Relaxed structures: amorphous As47Te53

A learned potential made each cell by melting and quenching, and set its density. DFT then relaxed only the atoms.

A cell of the glass (As38Te43), relaxed in r2SCAN-D3:
81
Lattice="13.703 0 0 0 13.703 0 0 0 13.703" pbc="T T T"
As 6.845 7.74 0.053
As 5.024 10.782 0.207
Te 10.074 12.302 0.292
As 12.98 5.09 0.591
As 7.407 10.105 0.628
Te 2.266 12.788 0.847
As 3.248 1.6 1.201
Te 5.032 4.086 1.24
As 3.879 7.949 1.982
As 10.718 1.862 2.114
Te 9.489 5.352 2.076
As 13.633 12.784 2.05
Te 7 2.385 2.282
Te 5.185 0.254 2.379
As 6.277 7.359 2.492
As 4.426 10.33 2.616
Te 13.247 1.585 2.722
Te 0.132 6.431 2.726
Te 9.831 8.028 2.842
As 6.846 9.735 3.039
Te 10.475 11.702 2.953
As 10.903 3.876 3.706
As 1.412 4.361 3.66
Te 0.898 9.882 3.685
Te 9.296 0.348 3.808
Te 3.836 5.352 4.158
As 2.926 1.67 5.064
As 8.935 3.765 5.201
As 8.538 7.602 5.153
Te 1.046 12.007 5.437
Te 1.692 7.932 5.495
As 4.575 3.413 5.805
As 11.825 9.572 5.775
Te 0.532 4.688 6.101
Te 6.645 13.544 6.079
Te 10.064 5.855 6.345
Te 12.051 12.139 6.33
Te 5.073 9.831 6.397
Te 3.883 13.352 6.481
Te 0.767 1.938 6.63
Te 9.341 9.599 6.629
Te 9.843 1.904 6.831
Te 5.933 7.154 6.939
Te 13.282 8.261 7.504
As 6.84 11.628 7.805
As 3.419 3.898 7.947
As 7.283 4.413 8.383
Te 3.721 6.441 8.525
Te 3.223 9.763 8.592
Te 9.674 12.247 8.848
As 1.136 13.217 8.872
Te 5.452 2.714 9.149
As 9.072 2.847 9.156
Te 11.029 4.549 9.39
As 5.169 12.954 9.417
As 12.877 0.9 9.592
As 13.552 11.174 9.573
Te 11.305 8.549 9.875
Te 7.362 5.972 10.516
Te 6.888 9.61 10.545
As 11.761 12.601 10.518
As 4.524 10.901 10.622
Te 2.748 0.087 10.838
As 13.107 6.885 10.771
Te 0.8 3.864 10.99
Te 1.695 8.203 11.109
As 8.37 11.697 11.158
Te 6.652 13.583 11.568
As 1.089 10.697 11.673
As 13.69 1.53 11.837
As 10.773 4.412 11.999
As 10.915 10.043 12.135
Te 8.145 4.04 12.248
Te 11.028 1.857 12.361
Te 4.384 2.464 12.64
As 12.934 7.31 13.234
Te 10.361 7.747 13.307
As 4.486 8.407 13.283
As 13.062 10.356 13.373
Te 1.73 4.619 13.463
As 12.662 12.801 13.473

A cell of the glass (As38Te43), relaxed in r2SCAN-D3:
81
Lattice="13.703 0 0 0 13.703 0 0 0 13.703" pbc="T T T"
Te 3.169 7.03 0.199
As 0.576 7.093 0.449
Te 11.327 8.969 0.429
As 10.275 12.865 0.407
Te 3.219 12.092 0.622
Te 2.076 0.933 0.686
Te 11.99 3.376 0.885
As 9.325 1.38 1.003
Te 0.829 4.474 0.968
Te 7.116 7.345 1.095
As 6.922 0.898 1.628
As 7.412 11.875 1.566
Te 5.806 9.828 1.728
Te 7.117 3.888 1.784
As 9.707 9.971 2.282
Te 10.893 5.36 2.526
Te 11.257 12.077 2.701
As 0.843 0.061 2.882
As 9.933 1.614 3.426
As 9.053 3.914 3.686
Te 3.393 3.41 3.811
As 0.419 6.979 3.797
Te 0.724 9.638 3.794
As 2.971 6.721 3.915
As 7.649 0.823 4.026
Te 0.118 2.354 3.99
As 8.102 12.105 3.955
Te 3.059 13.048 4.171
As 5.994 3.693 4.299
Te 10.353 8.335 4.33
Te 6.194 6.309 4.47
As 3.157 9.139 4.682
As 5.99 9.484 5.179
As 6.009 11.931 5.218
As 3.47 1.478 5.616
As 10.966 11.36 5.99
As 8.463 9.013 6.06
As 0.344 13.186 6.056
Te 0.304 6.126 6.302
As 1.102 1.827 6.353
Te 10.446 5.724 6.371
As 2.974 6.063 6.354
Te 11.599 0.029 6.921
Te 12.937 9.808 6.986
As 6.218 6.182 7.11
As 2.774 8.448 7.062
Te 8.596 2.165 7.377
Te 6.145 3.533 7.37
Te 7.242 12.396 7.443
As 8.612 7.078 7.604
Te 5.204 9.286 7.739
As 9.354 10.656 7.757
As 1.447 11.865 7.872
Te 3.761 13.423 8.39
Te 10.098 4.109 8.658
Te 3.162 3.087 9.222
Te 11.603 9.299 9.314
As 13.12 1.265 9.402
Te 3.315 5.929 9.626
Te 0.178 12.532 10.032
Te 9.913 13.024 10.145
Te 6.501 1.602 10.326
Te 2.931 9.997 10.674
As 3.967 12.447 10.82
Te 1.086 2.594 10.991
As 11.27 1.396 11.056
Te 12.068 5.463 11.089
As 8.735 7.512 11.09
Te 6.382 11.363 11.22
As 6.384 4.982 11.288
Te 13.5 7.735 11.6
As 7.832 13.521 11.742
Te 8.702 3.844 11.903
As 2.88 5.118 12.156
As 6.535 7.323 12.194
Te 9.565 9.748 12.15
Te 4.811 1.61 12.527
As 9.998 6.043 12.633
Te 1.407 10.503 12.993
Te 12.523 0.229 13.089
As 4.976 4.164 13.128

A cell of the glass (As38Te43), relaxed in r2SCAN-D3:
81
Lattice="13.703 0 0 0 13.703 0 0 0 13.703" pbc="T T T"
Te 4.405 11.776 0.004
As 7.701 13.035 0.026
As 12.854 1.648 0.407
Te 10.24 2.185 0.365
As 9.983 10.534 0.444
Te 2.159 3.682 0.51
As 3.647 1.532 0.737
As 7.516 10.63 0.708
As 0.581 7.036 0.758
Te 13.238 9.47 1.033
Te 7.18 7.295 1.896
Te 12.627 13.167 1.919
Te 9.279 0.149 1.998
As 1.817 10.34 1.975
Te 10.992 6.739 2.145
As 5.146 8.908 2.179
As 1.524 12.79 2.302
Te 6.778 2.855 2.535
Te 13.163 3.295 3.141
As 5.077 4.743 3.066
As 6.117 13.113 3.14
Te 3.225 7.325 3.257
As 9.352 5.096 3.455
As 12.808 5.831 3.835
Te 3.06 3.282 3.919
Te 7.821 11.36 4.148
Te 4.125 11.769 4.291
As 7.891 6.901 4.399
Te 1.604 9.333 4.434
As 5.779 9.713 4.457
As 11.09 2.551 4.557
As 6.58 1.334 4.652
Te 10.877 9.082 4.954
Te 12.708 11.175 4.972
As 5.78 5.828 5.194
As 10.995 4.958 5.344
As 4.231 1.492 5.41
Te 0.649 0.499 5.488
Te 10.588 12.862 6.044
As 12.075 1.308 6.491
Te 6.93 4.029 6.691
As 3.171 4.802 6.98
As 9.977 9.459 7.429
As 4.66 2.817 7.492
Te 13.429 6.563 7.65
As 9.493 7.031 7.553
Te 3.912 8.656 7.588
Te 8.405 0.792 7.684
Te 2.924 11.728 7.949
Te 5.93 12.844 7.919
Te 1.764 0.778 7.999
Te 0.9 3.904 8.046
Te 6.611 9.418 8.112
Te 10.733 3.806 8.631
Te 12.203 9.509 8.821
Te 4.341 6.219 8.884
As 11.281 6.364 9.153
Te 12.029 12.278 9.23
Te 7.767 7.329 9.544
As 8.48 3.464 9.919
Te 9.409 0.948 10.282
As 2.65 12.259 10.507
As 6.398 12.676 10.541
As 8.343 11.056 10.664
Te 4.7 3.914 11.095
As 1.578 6.377 11.146
As 4.644 10.993 11.194
Te 13.414 0.777 11.595
Te 1.135 10.423 11.616
As 1.545 3.867 11.654
As 12.683 11.979 11.751
Te 9.01 4.96 12.011
Te 4.956 1.347 12.145
Te 12.543 4.296 12.07
As 7.334 9.393 12.184
As 13.102 6.847 12.263
As 9.646 12.299 12.419
Te 9.779 8.481 12.524
Te 6.261 5.279 12.901
Te 2.885 7.376 13.201
As 2.25 13.328 13.672

A cell of the glass (As38Te43), relaxed in r2SCAN-D3:
81
Lattice="13.703 0 0 0 13.703 0 0 0 13.703" pbc="T T T"
Te 8.178 6.849 0.008
As 11.015 4.749 0.332
As 5.724 7.582 0.426
Te 5.903 3.763 0.638
As 3.117 12.514 0.724
Te 11.745 9.324 0.841
As 6.392 9.971 0.751
Te 1.86 7.036 1.26
Te 6.758 13.446 1.441
Te 3.027 2.741 1.521
Te 9.784 2.691 1.496
Te 11.071 0.137 1.695
As 0.462 4.868 1.947
Te 4.135 10.474 2.065
Te 0.406 9.149 2.28
As 0.657 1.747 2.352
As 11.896 5.912 2.386
Te 1.069 12.803 2.354
As 9.106 7.558 2.739
Te 5.242 6.661 2.869
As 8.88 13.038 2.917
As 7.627 5.54 3.02
Te 7.634 9.693 3.054
Te 11.451 3.849 3.926
As 3.412 3.973 3.875
Te 11.937 11.498 4.264
Te 4.06 0.437 4.376
As 5.457 2.684 4.37
Te 8.827 1.13 4.856
Te 1.748 2.454 5.308
Te 2.001 10.385 5.312
As 5.736 12.309 5.286
Te 12.932 0.006 5.666
Te 13.549 4.633 5.715
Te 7.843 5.362 5.677
Te 9.297 7.785 5.687
Te 12.777 7.767 5.985
Te 5.654 8.821 6.609
Te 11.341 10.12 6.603
As 4.178 10.98 6.712
Te 9.183 12.841 6.735
As 5.71 3.212 6.829
As 1.537 8.281 6.873
Te 10.958 3.7 7.233
As 6.654 13.4 7.342
Te 4.343 5.374 7.431
Te 4.133 1.43 8.077
As 12.841 12.716 8.109
As 1.457 11.754 8.185
As 7.387 9.884 8.299
As 2.338 4.056 8.539
Te 0.389 1.333 8.734
Te 8.671 2.596 8.767
As 0.853 9.495 8.947
Te 10.69 7.37 9.006
As 6.04 11.776 9.127
Te 0.704 5.984 9.322
Te 8.11 6.444 9.354
As 10.64 0.992 9.538
As 12.159 2.922 9.499
As 3.082 8.845 9.845
As 9.827 10.999 9.856
As 5.069 2.591 10.297
As 7.032 8.583 10.414
Te 2.177 12.654 10.706
Te 7.899 12.654 10.787
As 2.835 3.468 10.901
Te 8.99 3.85 11.275
As 1.864 7.251 11.322
Te 11.826 11.77 11.345
As 3.702 10.61 11.461
As 10.719 7.774 11.631
As 8.967 9.551 11.694
Te 5.141 0.542 11.916
Te 3.869 5.637 11.919
Te 10.236 1.376 12.094
As 12.615 9.323 12.073
As 1.739 11.107 12.856
As 7.069 1.725 13.386
Te 13.699 1.675 13.445
As 13.39 4.259 13.352

A cell of the glass (As38Te42), relaxed in r2SCAN-D3:
80
Lattice="13.6372 0 0 0 13.6372 0 0 0 13.6372" pbc="T T T"
As 6.313 4.397 0.097
As 9.162 11.041 0.059
As 2.678 6.452 0.197
Te 8.515 7.421 0.173
Te 0.028 6.868 0.323
As 5.885 6.829 0.39
As 4.145 3.415 0.724
Te 9.67 13.565 0.728
Te 11.353 9.777 0.826
Te 0.288 3.122 1.044
As 9.669 5.303 1.497
As 3.87 9.99 1.745
As 1.156 0.84 2.006
Te 6.006 11.613 2.129
As 2.848 4.997 2.191
Te 7.509 4.184 2.413
Te 5.103 0.565 2.545
Te 1.764 10.807 2.871
Te 12.625 13.49 3.145
Te 10.913 2.064 3.238
As 12.697 3.963 3.23
Te 8.021 8.334 3.189
Te 9.869 10.336 3.401
Te 4.481 6.517 3.652
Te 2.501 1.712 4.109
As 11.969 7.13 4.064
Te 0.961 7.057 4.16
Te 6.369 1.286 5.077
As 0.539 3.204 5.12
As 3.303 12.067 5.142
As 4.852 10.104 5.211
Te 11.705 9.415 5.308
Te 8.887 5.389 5.49
As 3.839 4.769 5.575
Te 7.7 12.581 5.61
As 11.489 5.384 5.758
As 1.404 5.305 6.134
Te 7.777 8.948 6.392
As 3.161 8.786 6.539
As 1.613 10.831 6.526
As 12.437 2.149 6.615
As 13.532 13.547 6.615
Te 8.831 2.826 6.744
As 6.115 11.024 7.126
Te 11.311 12.252 7.086
Te 5.076 6.272 7.333
Te 4.208 13.257 7.442
Te 0.241 8.203 7.972
Te 2.909 3.079 8.15
Te 11.611 6.369 8.25
Te 9.578 0.255 8.612
As 2.563 11.653 8.711
As 0.826 0.36 8.912
As 13.249 2.58 8.91
Te 8.981 8.479 8.887
Te 9.903 4.044 9.025
Te 3.989 9.316 8.977
As 3.164 5.496 9.077
As 11.38 1.384 10.187
As 12.691 12.889 10.177
As 5.919 0.13 10.32
As 1.189 7.781 10.402
Te 7.641 10.259 10.534
As 0.147 10.059 10.73
As 4.667 4.774 10.882
Te 7.76 1.859 11.056
Te 3.557 1.027 11.155
Te 8.711 5.778 11.346
Te 11.384 9.168 11.342
Te 13.081 6.005 11.37
As 9.917 11.37 11.366
Te 5.433 7.241 11.478
As 2.793 4.342 12.495
As 6.261 12.636 12.569
Te 3.336 10.65 12.703
Te 13.561 13.189 12.68
Te 10.118 3.929 12.924
As 0.629 10.69 13.123
As 3.972 13.231 13.29
As 7.399 0.978 13.557

A cell of the glass (As38Te43), relaxed in r2SCAN-D3:
81
Lattice="13.703 0 0 0 13.703 0 0 0 13.703" pbc="T T T"
Te 5.153 8.245 0.433
Te 5.297 11.101 0.41
As 2.962 12.389 0.549
As 9.458 13.087 0.59
Te 9.271 5.086 0.737
Te 11.887 7.79 0.938
As 12.701 5.317 1.022
Te 5.246 4.856 1.104
As 4.693 0.952 1.273
Te 9.02 9.553 1.559
As 7.971 1.784 1.656
Te 0.818 1.395 1.801
As 1.378 5.604 1.933
Te 1.743 8.204 1.866
As 7.537 4.132 2.427
As 8.077 11.903 2.373
As 3.874 3.103 2.48
As 12.787 11.835 2.516
As 11.025 13.534 2.482
As 6.298 0.65 3.132
Te 11.851 2.279 3.095
Te 2.703 11.756 3.083
Te 10.924 7.36 3.565
As 0.678 13.333 3.691
Te 7.483 7.147 3.943
As 5.47 2.674 4.341
As 9.581 12.588 4.279
As 11.425 10.866 4.414
Te 9.342 2.476 4.552
Te 4.727 7.532 4.679
As 5.629 10.755 4.864
Te 13.073 6.29 4.953
Te 0.979 8.528 5.096
Te 1.738 3.488 5.329
Te 3.612 1.368 5.722
Te 8.057 10.206 5.803
As 5.667 12.949 6.132
Te 8.43 5.769 6.183
Te 12.723 2.649 6.627
As 4.053 9.973 6.604
Te 11.981 12.253 6.594
Te 5.108 5.583 6.769
As 0.829 11.775 7.105
Te 9.869 2.368 7.303
Te 2.443 5.154 7.424
As 9.695 7.847 7.39
As 7.751 12.342 7.453
Te 1.012 9.26 7.843
As 5.904 8.984 8.027
As 4.281 12.074 8.015
Te 11.687 6.592 8.56
Te 5.381 2.783 8.716
As 13.678 2.936 9.083
As 6.319 11.185 9.144
As 1.706 1.104 9.242
Te 11.243 9.912 9.303
As 8.235 7.941 9.405
As 0.399 12.679 9.407
Te 7.519 1.17 9.616
As 8.09 5.496 9.684
Te 11.737 1.473 10.041
Te 4.345 8.239 10.067
Te 9.912 12.302 10.223
Te 2.392 11.267 10.387
Te 10.506 5.014 10.71
Te 4.691 4.101 11
As 9.873 8.619 11.132
Te 13.422 7.709 11.712
As 6.321 7.931 11.746
Te 1.777 1.238 11.825
As 6.824 5.468 11.82
Te 6.357 13.611 11.836
As 8.685 10.688 11.894
As 13.364 5.125 12.31
Te 12.663 1.648 12.67
Te 9.574 2.874 12.816
As 1.985 8.177 12.923
Te 1.111 10.792 12.893
Te 2.221 5.012 13.203
As 6.346 2.009 13.447
As 10.488 10.922 13.554
